Relaxed crystal structures

Na2CdO2 (Cc), relaxed in r2SCAN:
{"group": "Cc", "cell": {"a": 8.436, "b": 8.236, "c": 5.675, "beta": 134.03}, "sites": [["Cd", "4a", 0.375, 0.1447, 0.5], ["Na", "4a", 0.6125, 0.8435, 0.7477], ["Na", "4a", 0.9818, 0.9914, 0.9522], ["O", "4a", 0.2548, 0.0996, 0.0054], ["O", "4a", 0.7295, 0.8778, 0.4535]]}

Na2CaO2 (Cc), relaxed in r2SCAN:
{"group": "Cc", "cell": {"a": 8.388, "b": 8.499, "c": 5.731, "beta": 133.45}, "sites": [["Ca", "4a", 0.378, 0.1382, 0.503], ["Na", "4a", 0.6208, 0.8353, 0.7518], ["Na", "4a", 0.9742, 0.9933, 0.9433], ["O", "4a", 0.2564, 0.1003, 0.007], ["O", "4a", 0.7343, 0.8732, 0.4596]]}

Na2CdO2 (C2), relaxed in r2SCAN:
{"group": "C2", "cell": {"a": 10.228, "b": 5.657, "c": 6.073, "beta": 125.94}, "sites": [["Cd", "4c", 0.1529, 0.125, 0.5353], ["Na", "4c", 0.8512, 0.625, 0.2327], ["Na", "2a", 0, 0.9644, 0], ["Na", "2a", 0, 0.464, 0], ["O", "4c", 0.1213, 0.7441, 0.3787], ["O", "4c", 0.8984, 0.2225, 0.1678]]}

Na2CdO2 (C2), relaxed in HSE06:
{"group": "C2", "cell": {"a": 10.227, "b": 5.694, "c": 6.077, "beta": 125.79}, "sites": [["Cd", "4c", 0.1526, 0.125, 0.5347], ["Na", "4c", 0.8505, 0.6249, 0.2331], ["Na", "2a", 0, 0.9633, 0], ["Na", "2a", 0, 0.462, 0], ["O", "4c", 0.1235, 0.7472, 0.3806], ["O", "4c", 0.8993, 0.2222, 0.1702]]}
